Relaxed structures from a DFT study of HfCl4 adsorbed on bare Pt(111)

They can include metastable forms and reference structures, such as a clean host or a free molecule. Learned potentials proposed many of the starting structures, and made any amorphous part.

A slab (Cl4HfPt64), relaxed in r2SCAN+rVV10 with the first 32 atoms held:
69
Lattice="11.1024 0 0 -5.5512 9.615 0 0 0 28" pbc="T T F"
Pt 0 1.603 5
Pt 2.776 1.603 5
Pt 5.551 1.603 5
Pt 8.327 1.603 5
Pt -1.388 4.006 5
Pt 1.388 4.006 5
Pt 4.163 4.006 5
Pt 6.939 4.006 5
Pt -2.776 6.41 5
Pt 0 6.41 5
Pt 2.776 6.41 5
Pt 5.551 6.41 5
Pt -4.163 8.814 5
Pt -1.388 8.814 5
Pt 1.388 8.814 5
Pt 4.163 8.814 5
Pt 1.388 0.801 7.266
Pt 4.163 0.801 7.266
Pt 6.939 0.801 7.266
Pt 9.715 0.801 7.266
Pt 0 3.205 7.266
Pt 2.776 3.205 7.266
Pt 5.551 3.205 7.266
Pt 8.327 3.205 7.266
Pt -1.388 5.609 7.266
Pt 1.388 5.609 7.266
Pt 4.163 5.609 7.266
Pt 6.939 5.609 7.266
Pt -2.776 8.012 7.266
Pt 0 8.012 7.266
Pt 2.776 8.012 7.266
Pt 5.551 8.012 7.266
Pt 1.379 2.39 9.484
Pt 4.154 2.393 9.498
Pt 6.933 2.389 9.498
Pt 9.706 2.385 9.495
Pt -0.015 4.81 9.507
Pt 2.762 4.82 9.539
Pt 5.542 4.798 9.501
Pt 8.318 4.799 9.496
Pt 4.138 7.2 9.523
Pt 6.93 7.206 9.493
Pt -2.763 9.591 9.527
Pt -0.009 9.592 9.533
Pt 2.755 9.597 9.503
Pt 5.543 9.601 9.492
Pt -1.381 7.213 9.569
Pt 1.372 7.19 9.588
Pt -0.018 1.576 11.792
Pt 2.742 1.599 11.776
Pt 5.54 1.614 11.779
Pt 8.316 1.588 11.798
Pt -1.435 3.941 11.768
Pt 1.363 3.938 11.767
Pt 4.157 3.968 11.783
Pt 6.914 3.976 11.79
Pt -2.842 6.363 11.775
Pt 5.549 6.388 11.774
Pt -4.206 8.792 11.783
Pt 4.162 8.827 11.776
Pt -0.065 6.319 11.893
Pt 2.785 6.37 11.894
Pt -1.436 8.815 11.893
Pt 1.405 8.859 11.855
Hf 0.9 7.955 14.156
Cl 2.964 6.534 14.307
Cl -1.361 9.041 14.305
Cl -0.322 5.848 14.386
Cl 1.685 9.322 15.869

A slab (Cl4HfPt64), relaxed in r2SCAN+rVV10 with the first 32 atoms held:
69
Lattice="11.1024 0 0 -5.5512 9.615 0 0 0 28" pbc="T T F"
Pt 0 1.603 5
Pt 2.776 1.603 5
Pt 5.551 1.603 5
Pt 8.327 1.603 5
Pt -1.388 4.006 5
Pt 1.388 4.006 5
Pt 4.163 4.006 5
Pt 6.939 4.006 5
Pt -2.776 6.41 5
Pt 0 6.41 5
Pt 2.776 6.41 5
Pt 5.551 6.41 5
Pt -4.163 8.814 5
Pt -1.388 8.814 5
Pt 1.388 8.814 5
Pt 4.163 8.814 5
Pt 1.388 0.801 7.266
Pt 4.163 0.801 7.266
Pt 6.939 0.801 7.266
Pt 9.715 0.801 7.266
Pt 0 3.205 7.266
Pt 2.776 3.205 7.266
Pt 5.551 3.205 7.266
Pt 8.327 3.205 7.266
Pt -1.388 5.609 7.266
Pt 1.388 5.609 7.266
Pt 4.163 5.609 7.266
Pt 6.939 5.609 7.266
Pt -2.776 8.012 7.266
Pt 0 8.012 7.266
Pt 2.776 8.012 7.266
Pt 5.551 8.012 7.266
Pt 0.007 0.013 9.485
Pt 2.803 0 9.528
Pt 8.317 0.011 9.507
Pt -1.375 2.42 9.495
Pt 1.396 2.417 9.492
Pt 4.164 2.413 9.492
Pt 6.942 2.415 9.496
Pt -2.766 4.819 9.498
Pt 0.005 4.833 9.503
Pt 2.773 4.835 9.523
Pt 5.554 4.819 9.502
Pt -4.159 7.223 9.498
Pt -1.373 7.23 9.534
Pt 4.146 7.216 9.539
Pt 1.398 7.235 9.588
Pt 0.002 9.607 9.568
Pt 0.013 1.63 11.792
Pt 2.773 1.649 11.783
Pt 5.558 1.682 11.775
Pt 8.36 1.674 11.768
Pt -1.381 4.021 11.798
Pt 1.376 3.999 11.776
Pt 4.181 4.018 11.774
Pt 6.952 4.042 11.791
Pt -2.792 6.412 11.78
Pt 5.582 6.433 11.784
Pt -4.177 8.843 11.777
Pt 4.21 8.868 11.767
Pt -0.031 6.371 11.855
Pt 2.815 6.42 11.894
Pt -1.413 8.853 11.893
Pt 1.434 8.915 11.892
Hf 0.5 7.261 14.156
Cl 2.763 6.184 14.307
Cl -1.571 8.677 14.305
Cl 1.714 9.373 14.384
Cl -0.288 5.902 15.874

A slab (Cl4HfPt64), relaxed in rev-vdW-DF2 with the first 32 atoms held:
69
Lattice="11.1835 0 0 -5.5917 9.6852 0 0 0 28.2044" pbc="T T F"
Pt 0 1.615 5.037
Pt 2.796 1.615 5.037
Pt 5.591 1.615 5.037
Pt 8.388 1.615 5.037
Pt -1.398 4.035 5.037
Pt 1.398 4.035 5.037
Pt 4.193 4.035 5.037
Pt 6.99 4.035 5.037
Pt -2.796 6.457 5.037
Pt 0 6.457 5.037
Pt 2.796 6.457 5.037
Pt 5.592 6.457 5.037
Pt -4.193 8.878 5.037
Pt -1.398 8.878 5.037
Pt 1.398 8.878 5.037
Pt 4.193 8.878 5.037
Pt 1.398 0.807 7.319
Pt 4.193 0.807 7.319
Pt 6.99 0.807 7.319
Pt 9.786 0.807 7.319
Pt 0 3.228 7.319
Pt 2.796 3.228 7.319
Pt 5.592 3.228 7.319
Pt 8.388 3.228 7.319
Pt -1.398 5.65 7.319
Pt 1.398 5.65 7.319
Pt 4.193 5.65 7.319
Pt 6.99 5.65 7.319
Pt -2.796 8.07 7.319
Pt 0 8.07 7.319
Pt 2.796 8.07 7.319
Pt 5.592 8.07 7.319
Pt 1.391 2.411 9.555
Pt 4.187 2.413 9.567
Pt 6.986 2.409 9.568
Pt 9.779 2.405 9.565
Pt -0.013 4.847 9.575
Pt 5.584 4.836 9.57
Pt 8.381 4.837 9.565
Pt 2.785 4.857 9.605
Pt -1.389 7.268 9.632
Pt 4.17 7.255 9.591
Pt 6.983 7.261 9.562
Pt -2.783 9.665 9.596
Pt -0.008 9.665 9.601
Pt 2.779 9.671 9.572
Pt 5.586 9.675 9.562
Pt 1.385 7.247 9.651
Pt 1.377 3.978 11.849
Pt -0.014 1.595 11.873
Pt 2.768 1.617 11.858
Pt 5.585 1.63 11.86
Pt 8.38 1.605 11.879
Pt -1.438 3.982 11.851
Pt 4.192 4.004 11.865
Pt 6.97 4.013 11.872
Pt -2.854 6.418 11.857
Pt 5.593 6.441 11.855
Pt -4.231 8.863 11.864
Pt 1.416 8.924 11.94
Pt 4.195 8.895 11.857
Pt -0.058 6.378 11.97
Pt 2.807 6.424 11.975
Pt -1.439 8.883 11.973
Hf 0.897 7.992 14.261
Cl 2.982 6.589 14.407
Cl -1.361 9.103 14.404
Cl -0.321 5.891 14.521
Cl 1.662 9.328 16.019

A slab (Cl4HfPt64), relaxed in vdW-DF2 with the first 32 atoms held:
69
Lattice="11.6431 0 0 -5.8215 10.0832 0 0 0 29.3636" pbc="T T F"
Pt 0 1.681 5.243
Pt 2.911 1.681 5.243
Pt 5.821 1.681 5.243
Pt 8.732 1.681 5.243
Pt -1.456 4.201 5.243
Pt 1.456 4.201 5.243
Pt 4.366 4.201 5.243
Pt 7.277 4.201 5.243
Pt -2.911 6.722 5.243
Pt 0 6.722 5.243
Pt 2.911 6.722 5.243
Pt 5.821 6.722 5.243
Pt -4.366 9.243 5.243
Pt -1.456 9.243 5.243
Pt 1.456 9.243 5.243
Pt 4.366 9.243 5.243
Pt 1.456 0.84 7.62
Pt 4.366 0.84 7.62
Pt 7.277 0.84 7.62
Pt 10.188 0.84 7.62
Pt 0 3.361 7.62
Pt 2.911 3.361 7.62
Pt 5.821 3.361 7.62
Pt 8.732 3.361 7.62
Pt -1.456 5.882 7.62
Pt 1.456 5.882 7.62
Pt 4.366 5.882 7.62
Pt 7.277 5.882 7.62
Pt -2.911 8.402 7.62
Pt 0 8.402 7.62
Pt 2.911 8.402 7.62
Pt 5.821 8.402 7.62
Pt 11.636 -0.001 9.946
Pt 1.45 2.523 9.945
Pt 4.368 2.509 9.953
Pt 7.28 2.51 9.958
Pt 10.18 2.521 9.971
Pt -2.902 5.042 9.958
Pt 5.826 5.037 9.959
Pt -0.005 5.063 9.97
Pt 2.904 5.061 9.996
Pt -4.358 7.564 9.953
Pt -1.434 7.573 10.008
Pt 1.458 7.559 10.036
Pt 4.346 7.556 9.994
Pt -2.885 10.066 9.992
Pt 0.003 10.056 10.007
Pt 2.886 10.073 9.974
Pt 2.879 1.714 12.341
Pt 4.397 4.161 12.336
Pt 5.867 6.709 12.335
Pt -4.415 9.246 12.342
Pt -0.02 1.687 12.369
Pt 5.849 1.691 12.351
Pt 8.724 1.661 12.382
Pt -1.448 4.208 12.38
Pt 1.416 4.171 12.352
Pt 7.304 4.179 12.365
Pt -2.913 6.684 12.352
Pt 2.96 6.687 12.448
Pt -1.501 9.264 12.444
Pt 4.367 9.285 12.352
Pt 0.005 6.705 12.496
Pt 1.467 9.235 12.516
Cl 2.98 6.712 14.961
Hf 0.749 8.002 14.984
Cl -1.482 9.288 14.958
Cl -0.25 6.271 16.276
Cl 1.701 9.653 16.402
